Relaxed structures from a DFT study of these cases:
- RuO4 adsorbed on a full inhibitor layer of ethanethiol (bound by EtSH → C2H5S* + ½ H2; 6.3 per nm²) on bare Ru(0001)
- the reaction RuO4 → RuO3* + O* at a full inhibitor layer of ethanethiol (bound by EtSH → C2H5S* + ½ H2; 6.3 per nm²) on bare Ru(0001)
- the reaction RuO4 → RuO4* (between the inhibitors) at a full inhibitor layer of ethanethiol (bound by EtSH → C2H5S* + ½ H2; 6.3 per nm²) on bare Ru(0001)
- RuO4 adsorbed on a full inhibitor layer of ethanethiol (bound by EtSH → C2H5S* + ½ H2; 6.3 per nm²), less one molecule per cell, on bare Ru(0001)
- the reaction RuO4 → RuO3* + O* at a full inhibitor layer of ethanethiol (bound by EtSH → C2H5S* + ½ H2; 6.3 per nm²), less one molecule per cell, on bare Ru(0001)

They can include metastable forms and reference structures, such as a clean host or a free molecule. Learned potentials proposed many of the starting structures, and made any amorphous part.

A slab (C20H50O4Ru101S10), relaxed in r2SCAN+rVV10 with the first 50 atoms held:
185
Lattice="13.485 0 0 -6.7425 11.6784 0 0 0 27.5" pbc="T T F"
Ru 0 1.557 6
Ru 2.697 1.557 6
Ru 5.394 1.557 6
Ru 8.091 1.557 6
Ru 10.788 1.557 6
Ru -1.349 3.893 6
Ru 1.348 3.893 6
Ru 4.045 3.893 6
Ru 6.742 3.893 6
Ru 9.439 3.893 6
Ru -2.697 6.229 6
Ru 0 6.229 6
Ru 2.697 6.229 6
Ru 5.394 6.229 6
Ru 8.091 6.229 6
Ru -4.046 8.564 6
Ru -1.349 8.564 6
Ru 1.348 8.564 6
Ru 4.045 8.564 6
Ru 6.742 8.564 6
Ru -5.394 10.9 6
Ru -2.697 10.9 6
Ru 0 10.9 6
Ru 2.697 10.9 6
Ru 5.394 10.9 6
Ru 1.348 0.779 8.126
Ru 4.045 0.779 8.126
Ru 6.742 0.779 8.126
Ru 9.439 0.779 8.126
Ru 12.136 0.779 8.126
Ru 0 3.114 8.126
Ru 2.697 3.114 8.126
Ru 5.394 3.114 8.126
Ru 8.091 3.114 8.126
Ru 10.788 3.114 8.126
Ru -1.349 5.45 8.126
Ru 1.348 5.45 8.126
Ru 4.045 5.45 8.126
Ru 6.742 5.45 8.126
Ru 9.439 5.45 8.126
Ru -2.697 7.786 8.126
Ru 0 7.786 8.126
Ru 2.697 7.786 8.126
Ru 5.394 7.786 8.126
Ru 8.091 7.786 8.126
Ru -4.046 10.121 8.126
Ru -1.349 10.121 8.126
Ru 1.348 10.121 8.126
Ru 4.045 10.121 8.126
Ru 6.742 10.121 8.126
Ru 2.701 1.546 10.247
Ru 0.001 1.555 10.225
Ru 5.398 1.557 10.243
Ru 10.789 1.551 10.231
Ru -1.34 3.897 10.237
Ru 4.052 3.883 10.234
Ru 6.746 3.882 10.224
Ru -2.702 6.223 10.239
Ru 0.003 6.225 10.216
Ru 2.684 6.204 10.25
Ru 5.397 6.224 10.232
Ru -4.043 8.56 10.238
Ru -1.344 8.578 10.238
Ru 4.055 8.557 10.225
Ru 6.745 8.562 10.225
Ru -2.695 10.894 10.246
Ru 0.006 10.894 10.222
Ru 5.399 10.902 10.24
Ru 8.096 1.575 10.274
Ru 1.35 3.904 10.272
Ru 9.431 3.88 10.256
Ru 8.094 6.206 10.268
Ru 1.356 8.574 10.265
Ru -5.389 10.895 10.251
Ru 2.679 10.893 10.276
Ru 1.339 0.77 12.303
Ru 4.013 0.765 12.331
Ru 6.741 0.776 12.307
Ru 9.476 0.794 12.28
Ru 12.115 0.77 12.299
Ru -0.031 3.098 12.31
Ru 2.748 3.088 12.31
Ru 5.391 3.072 12.297
Ru 10.779 3.102 12.302
Ru -1.33 5.444 12.286
Ru 6.731 5.45 12.311
Ru 4.045 5.462 12.298
Ru 9.468 5.502 12.332
Ru -2.724 7.79 12.312
Ru -0.015 7.788 12.296
Ru 2.747 7.794 12.288
Ru 5.408 7.762 12.288
Ru 8.095 7.789 12.3
Ru -4.012 10.144 12.326
Ru -1.328 10.099 12.306
Ru 4.069 10.144 12.301
Ru 6.735 10.121 12.296
Ru 8.149 3.094 12.55
Ru 1.39 5.41 12.551
Ru 1.41 10.085 12.568
S -0.089 1.547 14.021
S 6.558 3.868 14.048
S -0.121 6.319 14.008
S 6.668 8.579 14.017
S -0.104 10.986 14.031
S 2.888 4.575 14.081
S 2.901 9.17 14.076
S -3.284 6.619 14.276
S -3.256 11.199 14.28
S 9.682 3.069 14.352
H 10.498 0.886 15.016
H 8.747 0.941 15.05
C 9.649 1.49 15.335
H 4.945 6.709 15.287
H 8.074 6.853 15.315
H -5.402 11.365 15.276
H 2.242 1.199 15.434
C 2.3 0.116 15.545
H 7.251 2.197 15.535
H -4.423 8.309 15.525
H 5.2 11.264 15.529
H -0.453 4.031 15.598
C 9.059 7.218 15.585
C 6.774 3.151 15.744
H 1.444 8.415 15.749
C -0.548 1.476 15.817
H 4.736 2.482 15.833
H -2.04 4.744 15.793
C -0.423 6.159 15.815
C 6.082 8.451 15.771
C 2.486 8.721 15.814
H 5.277 9.183 15.818
H 5.628 0.165 15.945
H 12.118 2.188 15.881
C 2.851 4.987 15.879
H 2.325 5.934 15.948
H -1.789 9.403 15.857
C -0.386 11.036 15.86
H -1.119 6.969 16.027
H 3.084 7.838 16.021
C -1.006 4.804 16.13
H 3.894 5.171 16.118
C 5.582 7.065 16.102
H 6.394 6.347 16.223
C 12.531 0.1 16.292
H 7.478 3.805 16.261
H 0.512 6.36 16.338
H 0.549 11.351 16.324
H 0.3 1.874 16.375
H 6.903 8.78 16.411
H -0.169 8.952 16.404
C -0.918 9.739 16.423
H 2.528 10.799 16.374
C 5.479 2.948 16.487
H 1.214 3.742 16.518
H 6.648 11.157 16.529
H 2.802 2.994 16.722
C 9.677 1.808 16.824
C 2.251 3.932 16.773
C 2.736 9.826 16.814
H 5.078 3.882 16.875
C 9.49 6.708 16.947
C -4.008 11.388 16.94
H 9.517 5.615 16.965
H 5.006 7.089 17.032
H -3.922 10.303 17.036
H 8.774 2.326 17.142
H 10.521 2.45 17.082
H 3.699 0.145 17.208
H 11.927 0.189 17.198
H -0.957 4.624 17.207
H -3.011 7.072 17.246
H 3.773 9.83 17.151
H 5.65 2.287 17.342
H 9.757 0.896 17.419
H -1.2 9.882 17.469
H 2.004 0.058 17.677
H 8.774 7.038 17.707
H 2.099 9.693 17.692
H 2.28 4.3 17.802
O 1.825 6.974 18.109
O -0.911 7.05 18.619
Ru 0.628 7.48 19.25
O 0.718 9.185 19.402
O 0.895 6.714 20.745

A slab (C20H50O4Ru101S10), relaxed in r2SCAN+rVV10 with the first 50 atoms held:
185
Lattice="13.485 0 0 -6.7425 11.6784 0 0 0 27.5" pbc="T T F"
Ru 0 1.557 6
Ru 2.697 1.557 6
Ru 5.394 1.557 6
Ru 8.091 1.557 6
Ru 10.788 1.557 6
Ru -1.349 3.893 6
Ru 1.348 3.893 6
Ru 4.045 3.893 6
Ru 6.742 3.893 6
Ru 9.439 3.893 6
Ru -2.697 6.229 6
Ru 0 6.229 6
Ru 2.697 6.229 6
Ru 5.394 6.229 6
Ru 8.091 6.229 6
Ru -4.046 8.564 6
Ru -1.349 8.564 6
Ru 1.348 8.564 6
Ru 4.045 8.564 6
Ru 6.742 8.564 6
Ru -5.394 10.9 6
Ru -2.697 10.9 6
Ru 0 10.9 6
Ru 2.697 10.9 6
Ru 5.394 10.9 6
Ru 1.348 0.779 8.126
Ru 4.045 0.779 8.126
Ru 6.742 0.779 8.126
Ru 9.439 0.779 8.126
Ru 12.136 0.779 8.126
Ru 0 3.114 8.126
Ru 2.697 3.114 8.126
Ru 5.394 3.114 8.126
Ru 8.091 3.114 8.126
Ru 10.788 3.114 8.126
Ru -1.349 5.45 8.126
Ru 1.348 5.45 8.126
Ru 4.045 5.45 8.126
Ru 6.742 5.45 8.126
Ru 9.439 5.45 8.126
Ru -2.697 7.786 8.126
Ru 0 7.786 8.126
Ru 2.697 7.786 8.126
Ru 5.394 7.786 8.126
Ru 8.091 7.786 8.126
Ru -4.046 10.121 8.126
Ru -1.349 10.121 8.126
Ru 1.348 10.121 8.126
Ru 4.045 10.121 8.126
Ru 6.742 10.121 8.126
Ru 2.701 1.547 10.248
Ru 0.001 1.554 10.227
Ru 5.398 1.557 10.245
Ru 10.788 1.551 10.235
Ru -1.342 3.894 10.241
Ru 4.055 3.882 10.236
Ru 6.746 3.883 10.217
Ru -2.698 6.223 10.237
Ru 0.004 6.224 10.217
Ru 5.396 6.231 10.226
Ru -4.04 8.561 10.236
Ru -1.345 8.577 10.237
Ru 4.053 8.559 10.231
Ru 6.745 8.563 10.224
Ru -2.696 10.896 10.243
Ru 0.005 10.894 10.223
Ru 5.395 10.902 10.243
Ru 8.094 1.575 10.279
Ru 1.35 3.904 10.272
Ru 9.429 3.875 10.261
Ru 2.684 6.207 10.252
Ru 8.099 6.21 10.255
Ru 1.358 8.574 10.267
Ru -5.389 10.897 10.25
Ru 2.679 10.893 10.277
Ru 1.34 0.77 12.306
Ru 4.011 0.77 12.332
Ru 6.738 0.782 12.309
Ru 9.475 0.792 12.284
Ru 12.113 0.768 12.304
Ru -0.03 3.095 12.312
Ru 2.747 3.095 12.312
Ru 5.394 3.079 12.295
Ru 10.778 3.1 12.312
Ru -1.328 5.441 12.288
Ru 4.051 5.467 12.297
Ru 6.733 5.46 12.293
Ru 9.474 5.501 12.322
Ru -2.723 7.785 12.315
Ru -0.015 7.788 12.297
Ru 2.747 7.796 12.297
Ru 5.41 7.765 12.292
Ru 8.099 7.789 12.296
Ru -4.007 10.145 12.323
Ru -1.33 10.101 12.295
Ru 4.061 10.142 12.31
Ru 6.737 10.122 12.293
Ru 8.151 3.09 12.575
Ru 1.398 5.408 12.555
Ru 1.406 10.081 12.576
S -0.093 1.549 14.025
S 6.563 3.964 13.997
S -0.108 6.312 14.006
S 6.69 8.59 14.004
S -0.118 10.968 14.024
S 2.906 4.571 14.082
S 2.883 9.165 14.109
S -3.261 6.575 14.275
S -3.269 11.198 14.285
S 9.668 3.091 14.37
H 10.439 0.903 15.082
H 8.687 0.991 15.071
H 8.082 6.719 15.305
H -5.428 11.231 15.284
C 9.592 1.527 15.366
H 5.064 6.748 15.383
H -0.517 8.586 15.423
H 2.137 1.11 15.456
H -4.479 8.215 15.527
H 5.175 11.303 15.549
C 2.252 0.033 15.554
H 5.329 1.964 15.611
C 9.052 7.125 15.578
H 0.157 4.032 15.719
H -1.576 4.354 15.66
C -0.589 1.524 15.811
H 12.079 2.241 15.834
C 6.493 3.758 15.821
C -0.374 6.105 15.81
C 6.132 8.556 15.764
H -2.037 9.337 15.83
H 5.324 9.283 15.762
C -0.36 10.679 15.833
H 7.032 1.679 15.9
C 2.862 4.832 15.916
H 1.391 8.563 15.857
C 2.465 8.728 15.864
H -1.25 6.722 16.005
H 2.959 7.772 16.039
H 5.7 4.433 16.145
C -0.635 4.66 16.124
H 1.984 5.438 16.117
H 3.74 5.433 16.138
C -0.976 9.324 16.078
H -1.01 11.492 16.149
C 6.198 2.32 16.171
H 7.448 4.119 16.211
C 5.648 7.194 16.195
C 12.476 0.165 16.316
H 0.471 6.545 16.339
H 0.616 10.802 16.301
H 0.24 1.936 16.385
H 3.683 2.899 16.429
H 6.474 6.524 16.426
H 6.954 8.936 16.375
H 1.924 2.992 16.53
H 2.686 10.781 16.503
H 6.586 11.235 16.607
C 2.848 3.543 16.699
C 9.588 1.892 16.843
H 9.656 5.545 16.929
C 9.511 6.628 16.936
C 2.879 9.775 16.874
C -4.022 11.322 16.943
H -3.907 10.24 17.044
H 10.491 2.438 17.123
H 8.74 2.531 17.089
H 5.021 7.274 17.087
H -0.826 9.017 17.116
H 3.938 9.711 17.12
H 3.679 0.106 17.188
H 11.837 0.282 17.194
H 6.007 2.218 17.243
H -0.679 4.517 17.206
H -3.034 7.091 17.243
H 9.524 1.002 17.473
H 8.763 6.868 17.698
H -4.745 11.655 17.694
H 2.902 3.782 17.763
H 2.309 9.618 17.793
O 3.299 6.632 18.417
O 0.771 7.815 18.44
O 1.036 5.071 18.869
Ru 1.75 6.601 19.171
O 1.903 6.889 20.839

A slab (C20H50Ru100S10), relaxed in r2SCAN+rVV10 with the first 50 atoms held:
180
Lattice="13.485 0 0 -6.7425 11.6784 0 0 0 25" pbc="T T F"
Ru 0 1.557 6
Ru 2.697 1.557 6
Ru 5.394 1.557 6
Ru 8.091 1.557 6
Ru 10.788 1.557 6
Ru -1.349 3.893 6
Ru 1.348 3.893 6
Ru 4.045 3.893 6
Ru 6.742 3.893 6
Ru 9.439 3.893 6
Ru -2.697 6.229 6
Ru 0 6.229 6
Ru 2.697 6.229 6
Ru 5.394 6.229 6
Ru 8.091 6.229 6
Ru -4.046 8.564 6
Ru -1.349 8.564 6
Ru 1.348 8.564 6
Ru 4.045 8.564 6
Ru 6.742 8.564 6
Ru -5.394 10.9 6
Ru -2.697 10.9 6
Ru 0 10.9 6
Ru 2.697 10.9 6
Ru 5.394 10.9 6
Ru 1.348 0.779 8.126
Ru 4.045 0.779 8.126
Ru 6.742 0.779 8.126
Ru 9.439 0.779 8.126
Ru 12.136 0.779 8.126
Ru 0 3.114 8.126
Ru 2.697 3.114 8.126
Ru 5.394 3.114 8.126
Ru 8.091 3.114 8.126
Ru 10.788 3.114 8.126
Ru -1.349 5.45 8.126
Ru 1.348 5.45 8.126
Ru 4.045 5.45 8.126
Ru 6.742 5.45 8.126
Ru 9.439 5.45 8.126
Ru -2.697 7.786 8.126
Ru 0 7.786 8.126
Ru 2.697 7.786 8.126
Ru 5.394 7.786 8.126
Ru 8.091 7.786 8.126
Ru -4.046 10.121 8.126
Ru -1.349 10.121 8.126
Ru 1.348 10.121 8.126
Ru 4.045 10.121 8.126
Ru 6.742 10.121 8.126
Ru 2.701 1.546 10.248
Ru 0.001 1.555 10.225
Ru 5.398 1.555 10.246
Ru 10.788 1.551 10.235
Ru -1.342 3.894 10.243
Ru 4.055 3.882 10.236
Ru 6.747 3.883 10.216
Ru -2.698 6.223 10.239
Ru 0.008 6.223 10.218
Ru 5.395 6.23 10.226
Ru -4.039 8.56 10.238
Ru -1.345 8.574 10.24
Ru 4.053 8.558 10.229
Ru 6.747 8.563 10.222
Ru -2.695 10.896 10.243
Ru 0.008 10.893 10.222
Ru 5.396 10.901 10.241
Ru 8.094 1.575 10.279
Ru 1.351 3.905 10.274
Ru 9.43 3.874 10.264
Ru 2.683 6.207 10.255
Ru 8.1 6.21 10.256
Ru 1.358 8.574 10.269
Ru -5.389 10.896 10.25
Ru 2.678 10.894 10.274
Ru 1.341 0.769 12.302
Ru 4.011 0.768 12.334
Ru 6.739 0.781 12.308
Ru 9.475 0.79 12.28
Ru 12.115 0.769 12.302
Ru -0.03 3.097 12.311
Ru 2.746 3.09 12.311
Ru 5.394 3.078 12.293
Ru 10.778 3.096 12.315
Ru -1.327 5.441 12.287
Ru 4.055 5.471 12.296
Ru 6.734 5.463 12.29
Ru 9.477 5.498 12.323
Ru -2.724 7.783 12.318
Ru -0.013 7.79 12.299
Ru 2.75 7.8 12.298
Ru 5.411 7.767 12.289
Ru 8.099 7.789 12.294
Ru -4.006 10.143 12.322
Ru -1.331 10.1 12.292
Ru 4.066 10.149 12.302
Ru 6.738 10.123 12.292
Ru 8.152 3.091 12.577
Ru 1.399 5.407 12.564
Ru 1.408 10.084 12.579
S -0.095 1.553 14.023
S 6.56 3.966 13.992
S -0.113 6.312 14.011
S 6.683 8.59 14.007
S -0.129 10.963 14.023
S 2.919 4.561 14.082
S 2.885 9.163 14.114
S -3.27 6.565 14.285
S -3.278 11.191 14.293
S 9.661 3.065 14.379
H 8.631 0.975 15.033
H 10.379 0.842 15.06
C 9.546 1.483 15.347
H 8.046 6.688 15.274
H 4.98 6.77 15.342
H -5.449 11.193 15.27
H 2.084 1.085 15.447
H -0.59 8.584 15.412
C 2.22 0.011 15.547
H 5.152 11.28 15.473
H 5.279 1.972 15.563
C 9.012 7.084 15.576
H -4.519 8.174 15.563
H 0.133 4.021 15.703
H -1.592 4.356 15.678
C -0.645 1.505 15.796
H 12.014 2.212 15.805
C 6.474 3.741 15.814
C -0.383 6.1 15.819
H 1.296 8.542 15.758
C 6.089 8.549 15.758
C 2.374 8.656 15.823
H 5.289 9.285 15.752
C -0.389 10.679 15.834
H 6.971 1.653 15.867
C 2.845 4.804 15.923
H -2.081 9.354 15.866
H -1.262 6.712 16.015
H 2.819 7.669 15.956
C 6.146 2.305 16.141
H 5.689 4.425 16.138
C -0.644 4.653 16.131
H 1.988 5.443 16.114
C -1.014 9.326 16.085
H -1.045 11.491 16.14
H 7.431 4.079 16.219
H 3.748 5.357 16.17
C 5.576 7.187 16.161
C 12.424 0.132 16.268
H 0.47 6.533 16.345
H 0.582 10.809 16.313
H 0.164 1.914 16.403
H 3.598 2.843 16.434
H 1.844 2.968 16.443
H 6.388 6.496 16.376
H 6.903 8.905 16.393
H 2.639 10.659 16.588
H 6.537 11.208 16.563
C 2.764 3.498 16.68
C 9.532 1.819 16.831
H 9.588 5.454 16.875
C 9.444 6.537 16.925
C 2.793 9.628 16.907
C -4.065 11.31 16.943
H -3.939 10.23 17.046
H 11.76 0.22 17.132
H 10.442 2.342 17.131
H 8.692 2.469 17.077
H 4.955 7.267 17.06
H -0.858 9.011 17.122
H 3.631 0.105 17.193
H 5.943 2.184 17.21
H -0.69 4.484 17.212
H 3.845 9.522 17.167
H -3.103 6.986 17.26
H 9.444 0.917 17.444
H 8.685 6.751 17.685
H -4.8 11.636 17.687
H 2.78 3.692 17.756
H 2.204 9.459 17.814

A slab (C20H50O4Ru101S10, net moment 0.8 μB), relaxed in r2SCAN+rVV10 with the first 50 atoms held:
185
Lattice="13.485 0 0 -6.7425 11.6784 0 0 0 27.5" pbc="T T F"
Ru 0 1.557 6
Ru 2.697 1.557 6
Ru 5.394 1.557 6
Ru 8.091 1.557 6
Ru 10.788 1.557 6
Ru -1.349 3.893 6
Ru 1.348 3.893 6
Ru 4.045 3.893 6
Ru 6.742 3.893 6
Ru 9.439 3.893 6
Ru -2.697 6.229 6
Ru 0 6.229 6
Ru 2.697 6.229 6
Ru 5.394 6.229 6
Ru 8.091 6.229 6
Ru -4.046 8.564 6
Ru -1.349 8.564 6
Ru 1.348 8.564 6
Ru 4.045 8.564 6
Ru 6.742 8.564 6
Ru -5.394 10.9 6
Ru -2.697 10.9 6
Ru 0 10.9 6
Ru 2.697 10.9 6
Ru 5.394 10.9 6
Ru 1.348 0.779 8.126
Ru 4.045 0.779 8.126
Ru 6.742 0.779 8.126
Ru 9.439 0.779 8.126
Ru 12.136 0.779 8.126
Ru 0 3.114 8.126
Ru 2.697 3.114 8.126
Ru 5.394 3.114 8.126
Ru 8.091 3.114 8.126
Ru 10.788 3.114 8.126
Ru -1.349 5.45 8.126
Ru 1.348 5.45 8.126
Ru 4.045 5.45 8.126
Ru 6.742 5.45 8.126
Ru 9.439 5.45 8.126
Ru -2.697 7.786 8.126
Ru 0 7.786 8.126
Ru 2.697 7.786 8.126
Ru 5.394 7.786 8.126
Ru 8.091 7.786 8.126
Ru -4.046 10.121 8.126
Ru -1.349 10.121 8.126
Ru 1.348 10.121 8.126
Ru 4.045 10.121 8.126
Ru 6.742 10.121 8.126
Ru 2.701 1.547 10.247
Ru 0.001 1.554 10.227
Ru 5.399 1.557 10.244
Ru 10.788 1.55 10.235
Ru -1.341 3.895 10.24
Ru 4.055 3.881 10.236
Ru 6.746 3.883 10.217
Ru -2.699 6.223 10.237
Ru 0.004 6.224 10.217
Ru 5.396 6.231 10.226
Ru -4.04 8.56 10.236
Ru -1.345 8.577 10.237
Ru 4.053 8.558 10.231
Ru 6.746 8.563 10.224
Ru -5.389 10.896 10.25
Ru -2.695 10.896 10.243
Ru 0.005 10.894 10.223
Ru 5.395 10.902 10.243
Ru 8.094 1.575 10.279
Ru 1.349 3.903 10.272
Ru 9.429 3.875 10.261
Ru 2.684 6.207 10.252
Ru 8.099 6.21 10.255
Ru 1.358 8.573 10.267
Ru 2.679 10.893 10.276
Ru 1.341 0.769 12.306
Ru 4.011 0.77 12.332
Ru 6.739 0.781 12.309
Ru 9.476 0.792 12.284
Ru 12.114 0.768 12.304
Ru -0.03 3.094 12.311
Ru 2.748 3.095 12.311
Ru 5.395 3.079 12.295
Ru 10.778 3.1 12.311
Ru -1.328 5.441 12.287
Ru 4.051 5.466 12.297
Ru 6.733 5.46 12.293
Ru 9.474 5.501 12.322
Ru -2.723 7.785 12.315
Ru -0.015 7.788 12.297
Ru 2.748 7.797 12.297
Ru 5.411 7.765 12.292
Ru 8.099 7.789 12.297
Ru -4.007 10.145 12.323
Ru -1.33 10.101 12.296
Ru 4.061 10.142 12.31
Ru 6.737 10.122 12.292
Ru 8.152 3.09 12.575
Ru 1.398 5.408 12.555
Ru 1.406 10.081 12.576
S -0.091 1.55 14.025
S 6.564 3.963 13.998
S -0.109 6.311 14.006
S 6.691 8.59 14.005
S -0.118 10.967 14.024
S 2.904 4.569 14.082
S 2.882 9.165 14.11
S -3.261 6.574 14.273
S -3.268 11.198 14.283
S 9.669 3.086 14.369
H 10.44 0.898 15.082
H 8.688 0.986 15.069
H 8.082 6.713 15.304
H -5.426 11.227 15.285
C 9.593 1.522 15.365
H 5.067 6.742 15.377
H -0.518 8.584 15.422
H 2.136 1.108 15.456
H -4.48 8.209 15.532
H 5.177 11.299 15.546
C 2.253 0.031 15.554
H 5.331 1.961 15.609
C 9.052 7.119 15.579
H 0.158 4.031 15.725
H -1.576 4.352 15.66
C -0.59 1.522 15.811
H 12.078 2.238 15.833
C 6.494 3.755 15.821
C -0.375 6.103 15.81
C 6.131 8.552 15.764
H -2.038 9.336 15.825
H 5.321 9.277 15.763
C -0.359 10.676 15.833
H 7.034 1.676 15.901
C 2.864 4.827 15.916
H 1.391 8.556 15.854
C 2.465 8.72 15.863
H -1.249 6.722 16.005
H 2.957 7.763 16.035
H 5.7 4.429 16.146
C -0.637 4.659 16.126
H 1.987 5.434 16.12
H 3.743 5.427 16.137
C -0.977 9.322 16.075
H -1.008 11.49 16.15
C 6.2 2.317 16.17
H 7.448 4.117 16.212
C 5.65 7.187 16.19
C 12.477 0.162 16.314
H 0.471 6.543 16.338
H 0.618 10.797 16.3
H 0.238 1.935 16.387
H 3.678 2.888 16.419
H 6.477 6.519 16.42
H 6.951 8.932 16.376
H 1.92 2.992 16.537
H 2.697 10.768 16.515
H 6.587 11.233 16.606
C 2.85 3.536 16.696
C 9.588 1.888 16.841
H 9.659 5.534 16.923
C 9.512 6.617 16.935
C 2.878 9.758 16.883
C -4.019 11.321 16.943
H -3.901 10.24 17.044
H 10.492 2.431 17.123
H 8.741 2.528 17.087
H 5.022 7.265 17.082
H -0.828 9.014 17.113
H 3.932 9.679 17.144
H 3.681 0.108 17.187
H 11.837 0.277 17.191
H 6.007 2.215 17.242
H -0.681 4.521 17.209
H -3.035 7.081 17.246
H 9.521 0.997 17.471
H 8.762 6.851 17.697
H -4.742 11.654 17.693
H 2.914 3.776 17.76
H 2.295 9.599 17.793
O 3.303 6.663 18.381
O 0.759 7.835 18.405
O 1.048 5.091 18.821
Ru 1.751 6.626 19.139
O 1.914 6.944 20.802

A slab (C20H50O4Ru101S10), relaxed in r2SCAN+rVV10 with the first 50 atoms held:
185
Lattice="13.485 0 0 -6.7425 11.6784 0 0 0 27.5" pbc="T T F"
Ru 0 1.557 6
Ru 2.697 1.557 6
Ru 5.394 1.557 6
Ru 8.091 1.557 6
Ru 10.788 1.557 6
Ru -1.349 3.893 6
Ru 1.348 3.893 6
Ru 4.045 3.893 6
Ru 6.742 3.893 6
Ru 9.439 3.893 6
Ru -2.697 6.229 6
Ru 0 6.229 6
Ru 2.697 6.229 6
Ru 5.394 6.229 6
Ru 8.091 6.229 6
Ru -4.046 8.564 6
Ru -1.349 8.564 6
Ru 1.348 8.564 6
Ru 4.045 8.564 6
Ru 6.742 8.564 6
Ru -5.394 10.9 6
Ru -2.697 10.9 6
Ru 0 10.9 6
Ru 2.697 10.9 6
Ru 5.394 10.9 6
Ru 1.348 0.779 8.126
Ru 4.045 0.779 8.126
Ru 6.742 0.779 8.126
Ru 9.439 0.779 8.126
Ru 12.136 0.779 8.126
Ru 0 3.114 8.126
Ru 2.697 3.114 8.126
Ru 5.394 3.114 8.126
Ru 8.091 3.114 8.126
Ru 10.788 3.114 8.126
Ru -1.349 5.45 8.126
Ru 1.348 5.45 8.126
Ru 4.045 5.45 8.126
Ru 6.742 5.45 8.126
Ru 9.439 5.45 8.126
Ru -2.697 7.786 8.126
Ru 0 7.786 8.126
Ru 2.697 7.786 8.126
Ru 5.394 7.786 8.126
Ru 8.091 7.786 8.126
Ru -4.046 10.121 8.126
Ru -1.349 10.121 8.126
Ru 1.348 10.121 8.126
Ru 4.045 10.121 8.126
Ru 6.742 10.121 8.126
Ru -0.016 1.552 10.221
Ru 2.692 1.561 10.235
Ru -1.36 3.897 10.232
Ru 1.348 3.902 10.232
Ru 4.049 3.888 10.24
Ru 6.741 3.9 10.224
Ru 9.434 3.857 10.236
Ru -2.655 6.235 10.22
Ru 0.002 6.225 10.217
Ru 2.703 6.215 10.231
Ru 5.393 6.232 10.22
Ru 8.049 6.261 10.218
Ru -1.357 8.57 10.232
Ru 1.359 8.564 10.224
Ru 4.044 8.565 10.22
Ru 6.735 8.572 10.236
Ru -2.693 10.899 10.241
Ru -0.007 10.91 10.228
Ru 8.064 1.549 10.275
Ru 5.42 1.561 10.255
Ru 10.803 1.559 10.27
Ru -4.056 8.548 10.258
Ru -5.413 10.89 10.267
Ru 2.713 10.9 10.279
Ru 5.374 10.907 10.296
Ru 0.006 3.103 12.25
Ru 9.441 5.506 12.157
Ru 1.356 0.783 12.292
Ru 3.991 0.767 12.291
Ru 9.414 0.826 12.296
Ru 2.715 3.147 12.314
Ru 5.433 3.086 12.303
Ru 1.37 5.432 12.289
Ru 4.043 5.416 12.314
Ru 6.775 5.431 12.307
Ru 5.423 7.744 12.289
Ru -2.709 7.79 12.314
Ru -0.008 7.779 12.264
Ru 2.711 7.771 12.268
Ru -1.371 10.091 12.304
Ru 1.336 10.08 12.281
Ru 6.756 10.128 12.348
Ru -4.047 10.163 12.317
Ru 8.093 3.124 12.443
Ru 10.765 3.165 12.427
Ru -1.362 5.45 12.444
Ru 12.119 0.793 12.539
Ru 6.72 0.797 12.595
Ru 8.175 7.759 12.57
Ru 3.975 10.064 12.577
O 7.65 4.599 13.892
O 9.421 2.779 14.021
O -2.185 4.405 13.966
S 6.635 8.569 14.035
S 0.011 10.656 14.045
S 10.705 0.016 14.147
S 0.011 1.838 14.117
S 0.028 6.391 14.068
S -3.335 11.309 14.248
S 3.514 4.217 14.276
S -3.826 7.238 14.307
S 3.504 8.436 14.31
S 5.766 2.04 14.357
Ru 9.486 4.657 14.596
H 2.32 1.445 15.37
H -0.696 3.678 15.441
H 1.432 4.455 15.447
H 2.344 5.966 15.437
H 5.584 6.17 15.378
H 1.364 8.396 15.371
H 6.797 3.829 15.537
H -2.87 9.032 15.511
H -4.603 9.169 15.515
H -5.348 11.623 15.548
C 2.393 0.382 15.601
H 11.683 2.339 15.622
H 7.825 2.405 15.6
C -0.749 2.611 15.65
C 2.419 4.89 15.592
H -1.789 5.998 15.582
H -1.176 7.659 15.639
C 2.302 8.887 15.632
H 2.143 9.962 15.582
C 6.801 2.76 15.72
C -0.894 6.609 15.677
C -3.785 8.474 15.696
H 12.386 0.017 15.834
H 5.794 0.171 15.792
H 7.299 6.123 15.815
C 6.421 8.103 15.813
C -0.15 11.11 15.836
C 4.615 11.341 15.846
H 4.632 10.257 15.909
C 6.348 6.612 16.023
H 5.473 8.573 16.062
H 0.784 11.626 16.069
O 9.377 4.942 16.299
H 7.214 8.59 16.379
H -1.489 9.618 16.621
H 10.312 1.346 16.752
C -0.503 10.029 16.828
C 3.053 0.153 16.946
C 10.51 0.288 16.935
C -0.058 2.255 16.946
C 3.009 4.543 16.945
C -0.138 6.271 16.941
H 0.212 9.213 16.865
H 4.035 0.624 16.985
H 0.976 2.601 16.955
H 0.048 5.201 17.029
H 0.818 6.789 17.012
H 3.127 7.397 16.982
C 2.834 8.45 16.988
H 2.804 11.462 17.024
H -0.051 1.183 17.149
C 6.23 2.476 17.097
H 5.174 2.742 17.147
H 3.084 3.46 17.073
H 4.014 4.956 17.053
H 6.089 6.412 17.069
C -3.82 7.856 17.08
H -2.978 7.187 17.244
H 8.767 7.265 17.249
H -3.57 10.771 17.167
H 3.707 9.03 17.288
H 6.337 1.439 17.414
H 2.44 0.593 17.74
H -0.583 2.747 17.771
H 6.765 3.098 17.821
H 2.386 4.937 17.753
H -0.746 6.571 17.8
H 2.079 8.586 17.767
H -3.778 8.652 17.832
H -0.546 10.481 17.825
H 11.019 0.198 17.898
